Relaxed point defects in Ga27As26N (P1)

Each is one defect in a periodic cell, named by the atoms that it adds and removes. Nearby atoms may have rearranged, and its site needn't be the most stable one. Unless it was free, the lattice is the bulk crystal's, which may come from another functional.

N in place of one Ga atom (As52Ga53N3, charge -2), loosely relaxed in r2SCAN:
108
Lattice="-13.7637 0.0011 0.0001 -5.7343 13.1321 0.0014 -1.1463 -5.314 -13.2642" pbc="T T T"
As -13.767 5.385 -12.874
As -6.849 5.433 -12.915
Ga -18.317 4.619 -12.818
Ga -11.443 4.646 -12.75
As -11.4 2.232 -12.368
As -4.538 2.213 -12.384
Ga -15.983 1.416 -12.233
Ga -9.07 1.478 -12.181
As -16.026 -0.974 -11.763
As -9.171 -0.951 -11.762
Ga -13.696 -1.754 -11.711
Ga -6.855 -1.765 -11.732
As -13.739 -4.195 -11.431
As -6.88 -4.201 -11.434
Ga -17.169 8.12 -11.331
Ga -10.298 8.184 -11.309
As -17.185 5.698 -10.936
As -10.252 5.76 -10.922
Ga -14.907 4.839 -10.755
Ga -7.988 4.798 -10.838
Ga -5.863 1.753 -10.36
As -14.812 2.411 -10.304
Ga -12.416 1.68 -10.204
As -8.151 2.485 -10.196
As -5.74 -0.653 -9.854
As -12.56 -0.715 -9.805
Ga -10.133 -1.457 -9.507
Ga -3.332 -1.3 -9.53
As -16.045 9.214 -9.463
As -9.139 9.333 -9.448
Ga -13.756 8.382 -9.327
Ga -6.868 8.43 -9.325
As -13.715 5.95 -8.953
As -6.874 5.996 -9.002
Ga -11.365 5.234 -8.811
Ga -4.568 5.175 -8.836
As -4.583 2.727 -8.511
Ga -16.102 1.666 -8.293
As -11.303 2.833 -8.208
N -9.132 -0.799 -8.042
N -2.326 -0.369 -7.993
Ga -7.269 -1.166 -7.938
Ga -14.119 -1.01 -7.879
As -12.666 9.555 -7.506
As -19.538 9.651 -7.528
Ga -10.357 8.813 -7.399
N -9.843 2.107 -7.251
Ga -17.183 8.848 -7.314
Ga -8.112 5.519 -6.953
As -17.25 6.389 -7.024
As -10.353 6.424 -6.968
Ga -14.975 5.519 -6.898
Ga -10.022 0.18 -6.695
Ga -5.957 2.251 -6.541
As -15.066 3.09 -6.525
As -8.379 3.077 -6.547
Ga -3.34 -0.788 -6.262
Ga -12.769 2.404 -6.301
As -5.787 -0.145 -6.192
As -12.579 -0.016 -6.191
As -9.159 9.942 -5.612
As -16.068 10.122 -5.594
Ga -13.913 9.047 -5.456
Ga -6.9 9.028 -5.466
As -6.921 6.588 -5.077
As -13.798 6.62 -5.049
Ga -4.613 5.802 -4.939
Ga -11.495 5.86 -4.875
As -4.751 3.38 -4.624
As -11.509 3.461 -4.482
Ga -2.406 2.626 -4.412
As -9.177 0.257 -4.283
Ga -9.188 2.688 -4.279
As -2.274 0.2 -4.225
Ga -13.681 -0.572 -4.056
Ga -6.875 -0.566 -4.034
Ga -17.155 9.332 -3.597
As -12.65 10.145 -3.629
As -5.716 10.135 -3.629
Ga -10.329 9.425 -3.494
As -17.228 6.927 -3.098
As -10.31 7 -3.07
Ga -14.936 6.128 -2.952
Ga -8.014 6.175 -2.925
As -14.977 3.725 -2.537
As -8.028 3.783 -2.461
Ga -5.748 2.927 -2.442
Ga -12.656 2.959 -2.416
Ga -10.312 -0.296 -2.137
Ga -3.419 -0.287 -2.074
As -12.613 0.528 -2.147
As -5.736 0.497 -2.135
As -16.061 10.43 -1.674
As -9.157 10.452 -1.609
Ga -13.758 9.654 -1.507
Ga -6.839 9.662 -1.512
As -13.76 7.238 -1.107
As -6.852 7.259 -1.082
Ga -4.554 6.449 -0.978
Ga -11.447 6.477 -0.952
As -4.587 4.032 -0.588
As -11.465 4.052 -0.572
Ga -9.157 3.242 -0.364
Ga -2.289 3.242 -0.39
As -9.177 0.793 -0.211
As -2.276 0.811 -0.175
Ga -13.73 0.019 -0.027
Ga -12.61 13.12 -0.014

N in place of one Ga atom (As52Ga53N3, charge -4), loosely relaxed in r2SCAN:
108
Lattice="-13.7637 0.0011 0.0001 -5.7343 13.1321 0.0014 -1.1463 -5.314 -13.2642" pbc="T T T"
Ga -8.019 -5.268 -13.236
As -13.763 5.432 -12.861
As -6.86 5.443 -12.889
Ga -18.338 4.612 -12.805
Ga -11.443 4.665 -12.743
As -11.471 2.25 -12.396
As -4.624 2.212 -12.393
Ga -16.123 1.411 -12.327
Ga -9.096 1.556 -12.102
As -16.059 -0.966 -11.763
Ga -13.724 -1.756 -11.717
Ga -6.885 -1.701 -11.643
As -9.197 -0.856 -11.644
As -13.733 -4.188 -11.42
As -6.885 -4.158 -11.382
Ga -10.309 8.178 -11.301
Ga -17.146 8.155 -11.209
As -10.171 5.753 -10.96
As -17.233 5.727 -10.929
Ga -7.877 4.634 -10.751
Ga -14.96 4.903 -10.765
Ga -12.854 1.73 -10.432
As -15.119 2.476 -10.409
Ga -6.03 1.989 -10.308
As -8.5 2.406 -9.865
As -12.673 -0.62 -9.83
As -5.78 -0.526 -9.806
As -10.296 -3.658 -9.532
Ga -3.393 -1.276 -9.513
As -9.139 9.334 -9.446
Ga -10.152 -0.305 -9.301
Ga -13.864 8.415 -9.318
Ga -6.867 8.415 -9.322
N -10.174 1.642 -9.17
As -13.695 5.969 -8.977
Ga -11.355 5.157 -8.919
As -6.852 5.994 -8.945
Ga -18.315 5.172 -8.8
As -11.576 2.706 -8.639
As -4.582 2.742 -8.421
Ga -16.138 1.672 -8.265
N -2.35 -0.368 -7.969
Ga -7.245 -1.125 -7.863
Ga -14.153 -1.02 -7.899
N -9.12 -0.833 -7.792
Ga -17.159 8.812 -7.503
As -19.523 9.646 -7.528
As -12.626 9.554 -7.53
Ga -10.336 8.719 -7.41
As -10.273 6.303 -7.037
As -17.194 6.377 -7.011
Ga -14.922 5.468 -6.928
Ga -7.981 5.411 -6.845
As -8.168 3.019 -6.649
As -14.901 3.022 -6.543
Ga -12.548 2.295 -6.399
Ga -5.864 2.367 -6.377
Ga -10.112 -0.917 -6.189
Ga -3.35 -0.796 -6.232
As -12.574 -0.127 -6.151
As -5.748 -0.081 -6.133
As -16.051 9.84 -5.568
As -9.14 9.909 -5.629
Ga -13.765 9.005 -5.458
Ga -6.863 9.04 -5.448
As -13.755 6.579 -5.067
Ga -11.44 5.814 -4.952
As -6.872 6.637 -5.03
Ga -4.572 5.831 -4.921
As -11.408 3.414 -4.534
As -4.59 3.413 -4.532
Ga -16.04 2.632 -4.409
Ga -9.056 2.678 -4.437
As -9.144 0.229 -4.174
As -2.265 0.198 -4.197
Ga -13.684 -0.554 -4.012
Ga -6.834 -0.574 -3.997
As -12.604 10.135 -3.599
As -5.717 10.165 -3.592
Ga -17.174 9.368 -3.464
Ga -10.283 9.399 -3.503
As -17.199 6.951 -3.075
As -10.289 6.969 -3.121
Ga -14.899 6.141 -2.957
Ga -7.996 6.149 -2.907
As -14.902 3.736 -2.521
As -8.032 3.747 -2.456
Ga -12.581 2.953 -2.446
Ga -5.722 2.956 -2.41
Ga -3.421 -0.277 -2.053
As -12.58 0.534 -2.116
As -5.73 0.519 -2.099
Ga -10.255 -0.238 -2.036
As -16.023 10.48 -1.613
As -9.156 10.458 -1.613
Ga -13.73 9.659 -1.482
Ga -6.839 9.671 -1.48
As -13.741 7.243 -1.118
As -6.893 7.277 -1.051
Ga -11.424 6.487 -1.001
Ga -4.6 6.46 -0.975
As -11.451 4.067 -0.574
As -4.603 4.047 -0.536
Ga -2.297 3.255 -0.393
Ga -9.138 3.303 -0.285
As -2.279 0.826 -0.167
As -9.175 0.848 -0.107
Ga -13.73 0.028 -0.008

N in place of one Ga atom (As52Ga53N3, charge +1, atomic moments summing to 0.5 μB), loosely relaxed in r2SCAN:
108
Lattice="-13.7637 0.0011 0.0001 -5.7343 13.1321 0.0014 -1.1463 -5.314 -13.2642" pbc="T T T"
As -13.799 5.443 -12.86
As -6.881 5.419 -12.865
Ga -11.514 4.622 -12.818
Ga -18.327 4.663 -12.771
As -11.604 2.119 -12.6
As -4.519 2.244 -12.424
Ga -15.968 1.405 -12.267
Ga -9.209 1.405 -12.336
Ga -13.731 -1.678 -11.753
As -16.07 -0.961 -11.751
As -9.175 -0.954 -11.766
Ga -6.848 -1.757 -11.737
As -6.897 -4.18 -11.416
As -13.762 -4.128 -11.449
Ga -17.199 8.222 -11.307
Ga -10.329 8.164 -11.316
As -10.342 5.716 -10.924
As -17.2 5.791 -10.917
Ga -8.058 4.891 -10.766
Ga -14.94 4.906 -10.749
Ga -12.667 1.693 -10.369
Ga -5.745 1.714 -10.355
As -8.095 2.452 -10.415
As -14.958 2.469 -10.346
As -12.635 -0.668 -9.82
As -5.756 -0.662 -9.84
Ga -10.203 -1.302 -9.512
Ga -3.344 -1.322 -9.5
As -16.047 9.342 -9.435
As -9.177 9.312 -9.441
Ga -13.783 8.434 -9.317
Ga -6.897 8.454 -9.338
As -6.875 6.018 -8.964
As -13.755 6.01 -8.937
Ga -18.332 5.196 -8.838
Ga -11.443 5.192 -8.798
As -11.42 2.742 -8.521
As -4.567 2.753 -8.478
Ga -16.107 1.65 -8.281
Ga -9.186 1.67 -8.305
N -9.2 -0.364 -7.99
N -2.341 -0.391 -7.971
Ga -14.151 -1.044 -7.869
Ga -7.25 -1.033 -7.882
As -19.585 9.636 -7.508
As -12.687 9.638 -7.516
Ga -17.26 8.809 -7.392
Ga -10.368 8.794 -7.379
As -17.274 6.382 -6.993
Ga -14.995 5.49 -6.905
Ga -8.064 5.511 -6.892
As -10.353 6.376 -6.943
As -8.075 3.062 -6.552
As -14.979 3.047 -6.548
Ga -12.658 2.317 -6.439
Ga -5.761 2.333 -6.391
Ga -10.208 -0.793 -6.254
Ga -3.34 -0.815 -6.22
As -12.635 -0.091 -6.138
As -5.753 -0.087 -6.131
As -16.057 9.939 -5.608
As -9.186 9.894 -5.561
Ga -13.807 9.024 -5.449
Ga -6.915 9.038 -5.416
As -13.807 6.604 -5.067
As -6.943 6.624 -5.005
Ga -4.599 5.853 -4.867
Ga -11.518 5.827 -4.844
As -11.478 3.413 -4.577
As -4.593 3.435 -4.542
Ga -16.056 2.629 -4.401
Ga -9.168 2.635 -4.412
As -9.17 0.21 -4.211
As -2.291 0.205 -4.191
Ga -6.852 -0.57 -3.997
Ga -13.718 -0.535 -3.982
As -12.643 10.148 -3.607
As -5.738 10.175 -3.579
Ga -17.19 9.416 -3.482
Ga -10.357 9.373 -3.424
As -17.137 6.993 -3.069
Ga -14.838 6.116 -2.928
Ga -8.084 6.134 -2.88
As -10.455 6.915 -2.856
Ga -12.607 3.01 -2.459
As -14.929 3.723 -2.514
As -8.031 3.733 -2.534
Ga -5.723 2.94 -2.442
Ga -10.288 -0.285 -2.058
Ga -3.439 -0.272 -2.053
As -5.745 0.521 -2.114
As -12.586 0.561 -2.092
As -16.011 10.43 -1.605
As -9.168 10.466 -1.607
Ga -13.683 9.624 -1.475
Ga -6.868 9.665 -1.477
As -13.492 7.153 -1.079
As -6.854 7.253 -1.109
N -11.473 6.47 -0.975
Ga -4.546 6.469 -0.99
As -4.583 4.056 -0.586
As -11.477 4.329 -0.631
Ga -2.291 3.237 -0.384
Ga -9.188 3.334 -0.418
As -2.291 0.81 -0.163
As -9.211 0.883 -0.175
Ga -13.75 0.022 -0.003
Ga -6.904 0.056 -0.007

N in place of one Ga atom (As52Ga53N3, charge -1, atomic moments summing to 0.6 μB), loosely relaxed in r2SCAN:
108
Lattice="-13.7637 0.0011 0.0001 -5.7343 13.1321 0.0014 -1.1463 -5.314 -13.2642" pbc="T T T"
As -13.767 5.391 -12.872
As -6.851 5.438 -12.917
Ga -18.323 4.622 -12.81
Ga -11.444 4.655 -12.75
As -11.402 2.239 -12.367
As -4.54 2.218 -12.379
Ga -15.988 1.415 -12.238
Ga -9.07 1.485 -12.179
As -16.032 -0.97 -11.763
As -9.168 -0.945 -11.765
Ga -13.706 -1.759 -11.721
Ga -6.854 -1.76 -11.732
As -13.744 -4.194 -11.434
As -6.878 -4.194 -11.437
Ga -17.177 8.125 -11.339
Ga -10.298 8.191 -11.311
As -17.187 5.705 -10.932
As -10.248 5.766 -10.927
Ga -14.909 4.847 -10.757
Ga -7.985 4.806 -10.845
Ga -5.867 1.763 -10.357
As -14.826 2.418 -10.308
Ga -12.45 1.662 -10.232
As -8.153 2.496 -10.2
As -5.743 -0.645 -9.853
As -12.565 -0.72 -9.811
Ga -10.141 -1.459 -9.519
Ga -3.333 -1.299 -9.528
As -16.038 9.211 -9.469
As -9.139 9.338 -9.451
Ga -13.749 8.379 -9.336
Ga -6.872 8.431 -9.329
As -13.706 5.946 -8.955
As -6.877 5.997 -9.005
Ga -18.334 5.187 -8.834
Ga -11.35 5.235 -8.816
As -4.586 2.735 -8.506
Ga -16.101 1.667 -8.292
As -11.278 2.81 -8.234
N -9.145 -0.831 -8.012
N -2.324 -0.366 -7.994
Ga -7.255 -1.167 -7.935
Ga -14.124 -1.017 -7.888
As -12.662 9.551 -7.512
As -19.547 9.65 -7.53
Ga -10.346 8.818 -7.402
N -9.832 2.054 -7.267
Ga -17.198 8.848 -7.34
Ga -8.117 5.514 -6.961
As -17.242 6.393 -7.023
As -10.356 6.426 -6.967
Ga -14.966 5.526 -6.902
Ga -10.056 0.126 -6.642
As -8.372 3.049 -6.572
Ga -5.915 2.239 -6.514
As -15.05 3.097 -6.533
Ga -3.327 -0.791 -6.259
Ga -12.754 2.393 -6.298
As -5.779 -0.152 -6.182
As -12.591 -0.027 -6.187
As -9.157 9.942 -5.61
As -16.062 10.084 -5.602
Ga -6.904 9.02 -5.468
Ga -13.885 9.051 -5.453
As -6.925 6.578 -5.081
As -13.8 6.625 -5.048
Ga -4.612 5.814 -4.942
Ga -11.494 5.871 -4.872
As -4.736 3.39 -4.616
As -11.51 3.469 -4.485
Ga -2.388 2.629 -4.416
As -9.175 0.24 -4.268
Ga -9.202 2.67 -4.275
As -2.274 0.204 -4.224
Ga -13.689 -0.575 -4.045
Ga -6.863 -0.571 -4.022
Ga -17.167 9.354 -3.574
As -12.645 10.146 -3.619
As -5.728 10.133 -3.629
Ga -10.325 9.425 -3.493
As -17.228 6.938 -3.102
As -10.311 7.003 -3.065
Ga -14.938 6.137 -2.951
Ga -8.017 6.175 -2.928
As -14.978 3.735 -2.539
As -8.029 3.782 -2.473
Ga -5.745 2.931 -2.439
Ga -12.66 2.961 -2.414
Ga -10.32 -0.296 -2.117
Ga -3.419 -0.285 -2.073
As -12.616 0.533 -2.146
As -5.735 0.503 -2.129
As -16.058 10.434 -1.661
As -9.158 10.456 -1.61
Ga -13.756 9.656 -1.5
Ga -6.845 9.663 -1.508
As -13.762 7.241 -1.106
As -6.857 7.26 -1.084
Ga -11.453 6.478 -0.951
Ga -4.556 6.459 -0.977
As -4.588 4.04 -0.588
As -11.465 4.056 -0.575
Ga -9.16 3.244 -0.368
Ga -2.291 3.246 -0.392
As -9.175 0.798 -0.208
As -2.28 0.817 -0.178
Ga -13.737 0.023 -0.029
Ga -12.609 13.124 -0.012

N in place of one Ga atom (As52Ga53N3, charge -3, atomic moments summing to 0.6 μB), loosely relaxed in r2SCAN:
108
Lattice="-13.7637 0.0011 0.0001 -5.7343 13.1321 0.0014 -1.1463 -5.314 -13.2642" pbc="T T T"
As -13.765 5.389 -12.874
As -6.858 5.437 -12.909
Ga -18.324 4.62 -12.817
Ga -11.44 4.645 -12.757
As -11.409 2.231 -12.377
As -4.558 2.213 -12.39
Ga -16.007 1.418 -12.243
Ga -9.074 1.48 -12.186
As -16.03 -0.974 -11.764
As -9.17 -0.949 -11.762
Ga -6.855 -1.76 -11.728
Ga -13.697 -1.75 -11.709
As -13.74 -4.192 -11.429
As -6.881 -4.198 -11.426
Ga -17.171 8.125 -11.322
Ga -10.299 8.178 -11.301
As -17.188 5.702 -10.938
As -10.263 5.753 -10.917
Ga -14.91 4.842 -10.755
Ga -7.995 4.798 -10.827
Ga -5.864 1.754 -10.349
As -14.849 2.413 -10.327
Ga -12.462 1.703 -10.223
As -8.155 2.48 -10.199
As -12.573 -0.698 -9.807
As -5.739 -0.655 -9.849
Ga -10.143 -1.445 -9.508
Ga -3.337 -1.299 -9.527
As -16.055 9.223 -9.455
As -9.14 9.33 -9.444
Ga -13.766 8.387 -9.319
Ga -6.868 8.424 -9.32
As -13.723 5.959 -8.951
As -6.876 5.993 -8.991
Ga -11.386 5.194 -8.81
Ga -4.57 5.17 -8.838
As -4.576 2.726 -8.503
Ga -16.104 1.67 -8.295
As -11.328 2.8 -8.253
N -9.128 -0.82 -8.04
N -2.338 -0.365 -7.994
Ga -7.264 -1.16 -7.929
Ga -14.131 -1.004 -7.872
As -12.659 9.554 -7.501
As -19.535 9.651 -7.53
Ga -10.354 8.789 -7.395
N -9.857 2.104 -7.262
Ga -17.186 8.842 -7.307
As -17.253 6.382 -7.02
As -10.333 6.394 -6.982
Ga -14.98 5.508 -6.898
Ga -8.082 5.478 -6.923
Ga -10.025 0.195 -6.718
As -8.325 3.052 -6.584
Ga -5.927 2.298 -6.5
As -15.064 3.084 -6.519
Ga -3.353 -0.778 -6.26
Ga -12.762 2.399 -6.33
As -5.79 -0.121 -6.184
As -12.592 -0.023 -6.192
As -9.161 9.943 -5.615
As -16.067 10.118 -5.59
Ga -13.912 9.04 -5.456
Ga -6.894 9.04 -5.459
As -13.794 6.612 -5.052
As -6.912 6.607 -5.073
Ga -11.489 5.844 -4.897
Ga -4.611 5.801 -4.927
As -4.705 3.381 -4.589
As -11.488 3.445 -4.504
Ga -2.378 2.631 -4.391
As -9.183 0.251 -4.282
Ga -9.153 2.686 -4.325
As -2.276 0.2 -4.216
Ga -13.684 -0.561 -4.058
Ga -6.884 -0.562 -4.032
Ga -17.152 9.338 -3.59
As -12.651 10.145 -3.63
As -5.71 10.15 -3.619
Ga -10.33 9.42 -3.501
As -17.224 6.932 -3.092
As -10.315 6.993 -3.085
Ga -14.931 6.129 -2.95
Ga -8.018 6.167 -2.937
As -14.944 3.727 -2.523
As -8.03 3.776 -2.47
Ga -5.748 2.929 -2.436
Ga -12.626 2.958 -2.427
Ga -10.297 -0.285 -2.133
Ga -3.422 -0.278 -2.071
As -12.606 0.529 -2.144
As -5.741 0.498 -2.129
As -16.06 10.438 -1.667
As -9.16 10.456 -1.617
Ga -13.757 9.656 -1.506
Ga -6.842 9.668 -1.513
As -13.758 7.239 -1.107
As -6.869 7.262 -1.093
Ga -11.443 6.475 -0.962
Ga -4.573 6.45 -0.982
As -4.585 4.032 -0.583
As -11.457 4.052 -0.57
Ga -9.15 3.248 -0.367
Ga -2.283 3.244 -0.39
As -9.177 0.798 -0.197
As -2.278 0.812 -0.168
Ga -13.729 0.025 -0.027
Ga -12.61 13.125 -0.009

Ga in place of one N atom (As52Ga55N, charge +2, atomic moments summing to 1.2 μB), relaxed in r2SCAN:
108
Lattice="-13.7637 0.0011 0.0001 -5.7343 13.1321 0.0014 -1.1463 -5.314 -13.2642" pbc="T T T"
Ga -13.756 7.8 -13.255
As -13.775 5.393 -12.863
As -6.883 5.434 -12.908
Ga -18.36 4.625 -12.778
Ga -11.459 4.658 -12.77
As -11.473 2.245 -12.394
As -4.589 2.221 -12.394
Ga -16.051 1.429 -12.269
Ga -9.189 1.43 -12.26
Ga -13.795 -1.779 -11.806
As -16.085 -0.956 -11.801
As -9.175 -0.972 -11.789
Ga -6.852 -1.797 -11.717
As -13.777 -4.19 -11.436
As -6.886 -4.205 -11.417
Ga -17.233 8.108 -11.344
Ga -10.299 8.201 -11.306
As -17.208 5.709 -10.928
As -10.313 5.78 -10.926
Ga -14.933 4.877 -10.763
Ga -8.027 4.969 -10.812
As -14.957 2.449 -10.355
As -8.016 2.548 -10.443
Ga -12.639 1.745 -10.325
Ga -5.728 1.728 -10.296
As -12.77 -0.65 -9.888
As -5.648 -0.674 -9.89
Ga -10.528 -1.559 -9.802
Ga -3.259 -1.325 -9.529
As -16.084 9.198 -9.457
As -9.14 9.328 -9.445
Ga -13.769 8.426 -9.332
Ga -6.881 8.421 -9.33
As -13.779 6.017 -8.957
As -6.846 6.003 -8.962
Ga -18.316 5.164 -8.831
Ga -11.47 5.258 -8.85
As -11.495 2.839 -8.469
Ga -9.176 2.141 -8.358
As -4.526 2.731 -8.447
Ga -16.068 1.649 -8.276
N -2.316 -0.387 -7.978
Ga -9.134 -0.329 -8.001
Ga -14.161 -1.074 -7.88
Ga -6.797 -1.211 -7.826
As -12.616 9.519 -7.492
As -19.574 9.62 -7.511
Ga -17.286 8.743 -7.384
Ga -10.286 8.734 -7.385
As -17.241 6.328 -6.994
As -10.324 6.336 -6.998
Ga -14.957 5.481 -6.898
Ga -8.025 5.552 -6.887
As -14.97 3.041 -6.526
As -8.012 3.138 -6.473
Ga -5.722 2.326 -6.375
Ga -12.646 2.36 -6.373
Ga -3.253 -0.818 -6.215
As -12.759 -0.062 -6.099
As -5.629 -0.082 -6.046
Ga -10.518 -0.978 -5.869
As -9.151 9.919 -5.599
As -16.082 9.779 -5.542
Ga -13.768 8.995 -5.412
Ga -6.897 9.036 -5.417
As -13.795 6.582 -5.048
As -6.891 6.631 -5.025
Ga -11.48 5.844 -4.914
Ga -4.603 5.821 -4.899
As -11.483 3.436 -4.535
As -4.587 3.416 -4.511
Ga -16.044 2.63 -4.375
Ga -9.197 2.636 -4.402
As -9.172 0.203 -4.172
As -2.292 0.207 -4.169
Ga -6.848 -0.612 -3.98
Ga -13.769 -0.585 -3.92
As -12.632 10.126 -3.58
As -5.747 10.139 -3.569
Ga -10.314 9.396 -3.49
Ga -17.229 9.326 -3.411
As -17.212 6.919 -3.061
As -10.324 6.976 -3.1
Ga -14.916 6.13 -2.932
Ga -8.048 6.14 -2.942
As -14.922 3.735 -2.509
As -8.039 3.73 -2.537
Ga -12.62 2.945 -2.44
Ga -5.748 2.914 -2.429
As -12.604 0.532 -2.11
As -5.753 0.495 -2.103
Ga -10.322 -0.298 -2.015
Ga -3.445 -0.291 -2.042
As -16.051 10.44 -1.602
As -9.182 10.452 -1.614
Ga -13.755 9.639 -1.471
Ga -6.894 9.641 -1.475
As -13.766 7.237 -1.097
As -6.896 7.229 -1.09
Ga -4.601 6.436 -0.967
Ga -11.462 6.475 -0.994
As -4.623 4.031 -0.577
As -11.464 4.06 -0.597
Ga -9.183 3.225 -0.435
Ga -2.323 3.239 -0.407
As -9.161 0.806 -0.154
As -2.302 0.82 -0.174
Ga -13.77 0.022 -0.023

Ga in place of one N atom (As52Ga55N, charge +4), relaxed in r2SCAN:
108
Lattice="-13.7637 0.0011 0.0001 -5.7343 13.1321 0.0014 -1.1463 -5.314 -13.2642" pbc="T T T"
As -13.776 5.405 -12.869
As -6.88 5.438 -12.902
Ga -18.355 4.642 -12.779
Ga -11.461 4.677 -12.78
As -4.579 2.238 -12.397
As -11.474 2.263 -12.405
Ga -16.039 1.447 -12.274
Ga -9.2 1.45 -12.283
Ga -13.784 -1.777 -11.806
Ga -6.848 -1.797 -11.758
As -9.161 -0.955 -11.837
As -16.076 -0.935 -11.803
As -13.779 -4.184 -11.432
As -6.886 -4.196 -11.433
Ga -17.238 8.113 -11.352
Ga -10.302 8.209 -11.315
As -17.197 5.718 -10.923
As -10.316 5.783 -10.928
Ga -14.923 4.884 -10.768
Ga -8.032 4.993 -10.809
As -14.948 2.457 -10.357
As -8.018 2.536 -10.442
Ga -12.631 1.756 -10.344
Ga -5.711 1.761 -10.3
Ga -10.516 -1.595 -9.924
As -5.646 -0.65 -9.943
As -12.743 -0.638 -9.88
Ga -3.238 -1.318 -9.533
As -16.079 9.198 -9.452
As -9.152 9.34 -9.456
Ga -13.76 8.414 -9.357
Ga -6.89 8.431 -9.331
As -13.776 6.012 -8.955
As -6.847 6.008 -8.956
Ga -11.459 5.271 -8.852
Ga -18.309 5.188 -8.829
As -11.502 2.818 -8.453
As -4.515 2.751 -8.45
Ga -9.159 2.266 -8.35
Ga -16.055 1.665 -8.278
N -2.313 -0.375 -7.983
Ga -9.194 -0.341 -7.978
Ga -6.684 -1.225 -7.869
Ga -14.156 -1.069 -7.877
As -12.651 9.539 -7.506
As -19.585 9.629 -7.513
Ga -17.3 8.768 -7.383
Ga -10.284 8.755 -7.393
As -17.232 6.354 -6.996
As -10.337 6.352 -6.994
Ga -14.952 5.499 -6.892
Ga -8.035 5.586 -6.888
As -14.972 3.062 -6.526
Ga -5.703 2.351 -6.381
As -8.003 3.146 -6.443
Ga -12.657 2.38 -6.346
Ga -3.25 -0.813 -6.225
As -12.766 -0.045 -6.088
As -5.662 -0.058 -6.04
Ga -10.536 -0.923 -5.774
As -16.081 9.82 -5.561
As -9.169 9.935 -5.598
Ga -13.774 9.018 -5.401
Ga -6.914 9.043 -5.427
As -13.794 6.607 -5.049
As -6.891 6.638 -5.018
Ga -4.6 5.841 -4.908
Ga -11.485 5.865 -4.905
As -4.582 3.437 -4.517
As -11.485 3.457 -4.524
Ga -16.043 2.649 -4.377
Ga -9.208 2.663 -4.373
As -2.311 0.227 -4.179
As -9.178 0.235 -4.119
Ga -6.862 -0.603 -3.96
Ga -13.788 -0.58 -3.91
As -12.634 10.141 -3.578
As -5.759 10.146 -3.581
Ga -10.316 9.407 -3.483
Ga -17.236 9.352 -3.419
As -17.208 6.942 -3.077
As -10.322 6.989 -3.097
Ga -14.916 6.146 -2.937
Ga -8.05 6.156 -2.938
As -14.921 3.751 -2.517
As -8.028 3.751 -2.534
Ga -5.738 2.934 -2.436
Ga -12.63 2.958 -2.435
As -12.621 0.543 -2.106
As -5.75 0.517 -2.109
Ga -10.343 -0.284 -1.977
Ga -3.446 -0.279 -2.04
As -16.056 10.452 -1.605
As -9.174 10.466 -1.618
Ga -13.759 9.65 -1.471
Ga -6.889 9.652 -1.477
As -13.767 7.25 -1.104
As -6.887 7.244 -1.094
Ga -11.466 6.49 -0.999
Ga -4.589 6.463 -0.978
As -11.469 4.076 -0.599
As -4.604 4.056 -0.594
Ga -9.195 3.233 -0.462
Ga -2.308 3.254 -0.414
As -2.306 0.838 -0.177
As -9.158 0.824 -0.145
Ga -0.018 0.032 -0.016
Ga -12.609 13.12 -0.002
